Relaxed structures: Ga3SbS4

Films of Ga3SbS4 with (100) faces were cut to different thicknesses. Each has the bulk's composition, and bare surfaces. Indices refer to the conventional cell of the ordered crystal (I4/mmm). The in-plane lattice was held at the bulk's, and all atoms relaxed.

Ga3SbS4 (I4/mmm), relaxed in PBE (GPAW):
{"group": "I4/mmm", "cell": {"a": 5.468, "c": 10.873}, "sites": [["Ga", "2b", 0, 0, 0.5], ["Ga", "4d", 0, 0.5, 0.25], ["S", "4c", 0, 0.5, 0], ["S", "4e", 0, 0, 0.2525], ["Sb", "2a", 0, 0, 0]]}

The (100) surface of Ga3SbS4 (I4/mmm), 5.5 Å film, relaxed in PBE (GPAW):
16
Lattice="10.8719 0 0 0 5.4687 0 0 0 15.7376" pbc="T T F"
S 5.436 0 6.446
S 2.62 2.734 6.471
Sb 5.436 2.734 6.538
S 8.252 2.734 6.471
S 0 0 6.725
Ga 2.736 0 6.732
Ga 8.135 0 6.732
Ga 0 2.734 6.748
Ga 5.436 0 8.99
Ga 2.7 2.734 9.006
S 5.436 2.734 9.013
Ga 8.172 2.734 9.006
Sb 0 0 9.2
S 2.816 0 9.267
S 8.056 0 9.267
S 0 2.734 9.292

The (100) surface of Ga3SbS4 (I4/mmm), 8.2 Å film, relaxed in PBE (GPAW):
24
Lattice="10.8719 0 0 0 5.4687 0 0 0 18.4753" pbc="T T F"
S 0 0 6.519
Ga 0 2.734 6.546
Sb 5.436 2.734 6.5
Ga 2.643 0 6.657
Ga 8.229 0 6.657
S 5.436 0 6.789
S 2.784 2.734 6.851
S 8.088 2.734 6.851
Sb 0 0 9.238
S 2.827 0 9.238
Ga 5.436 0 9.238
S 8.045 0 9.238
S 0 2.734 9.238
Ga 2.807 2.734 9.238
S 5.436 2.734 9.238
Ga 8.065 2.734 9.238
S 2.784 2.734 11.625
S 8.088 2.734 11.625
S 5.436 0 11.687
Ga 2.643 0 11.818
Ga 8.229 0 11.818
Ga 0 2.734 11.929
S 0 0 11.956
Sb 5.436 2.734 11.975

The (100) surface of Ga3SbS4 (I4/mmm), 11.0 Å film, relaxed in PBE (GPAW):
32
Lattice="10.8719 0 0 0 5.4687 0 0 0 21.2129" pbc="T T F"
S 5.436 0 6.481
Sb 5.436 2.734 6.526
S 0 0 6.575
Ga 0 2.734 6.56
S 2.694 2.734 6.568
S 8.178 2.734 6.568
Ga 2.766 0 6.678
Ga 8.106 0 6.678
Sb 0 0 9.067
Ga 5.436 0 9.143
Ga 2.704 2.734 9.117
S 5.436 2.734 9.061
Ga 8.168 2.734 9.117
S 2.79 0 9.239
S 8.082 0 9.239
S 0 2.734 9.203
S 5.436 0 12.01
S 2.646 2.734 11.973
S 8.226 2.734 11.973
Ga 2.732 0 12.096
Ga 8.14 0 12.096
Ga 0 2.734 12.07
Sb 5.436 2.734 12.146
S 0 0 12.152
Ga 2.67 2.734 14.535
Ga 8.202 2.734 14.535
S 2.742 0 14.645
S 8.13 0 14.645
S 5.436 2.734 14.638
Sb 0 0 14.687
Ga 5.436 0 14.653
S 0 2.734 14.732

The (100) surface of Ga3SbS4 (I4/mmm), 13.7 Å film, relaxed in PBE (GPAW):
40
Lattice="10.8719 0 0 0 5.4687 0 0 0 23.9505" pbc="T T F"
S 0 0 6.534
Ga 0 2.734 6.523
Sb 5.436 2.734 6.463
S 5.436 0 6.606
Ga 2.734 0 6.701
Ga 8.138 0 6.701
S 2.751 2.734 6.692
S 8.121 2.734 6.692
Sb 0 0 9.103
Ga 5.436 0 9.195
S 0 2.734 9.216
Ga 2.746 2.734 9.199
S 5.436 2.734 9.167
Ga 8.126 2.734 9.199
S 2.794 0 9.3
S 8.078 0 9.3
S 0 0 11.975
Ga 2.677 0 11.975
S 5.436 0 11.975
Ga 8.195 0 11.975
Ga 0 2.734 11.975
S 2.718 2.734 11.975
Sb 5.436 2.734 11.975
S 8.154 2.734 11.975
S 2.794 0 14.651
S 8.078 0 14.651
S 0 2.734 14.735
Sb 0 0 14.848
Ga 5.436 0 14.756
Ga 2.746 2.734 14.751
S 5.436 2.734 14.783
Ga 8.126 2.734 14.751
Ga 2.734 0 17.249
Ga 8.138 0 17.249
S 5.436 0 17.345
S 2.751 2.734 17.259
S 8.121 2.734 17.259
S 0 0 17.416
Ga 0 2.734 17.428
Sb 5.436 2.734 17.487
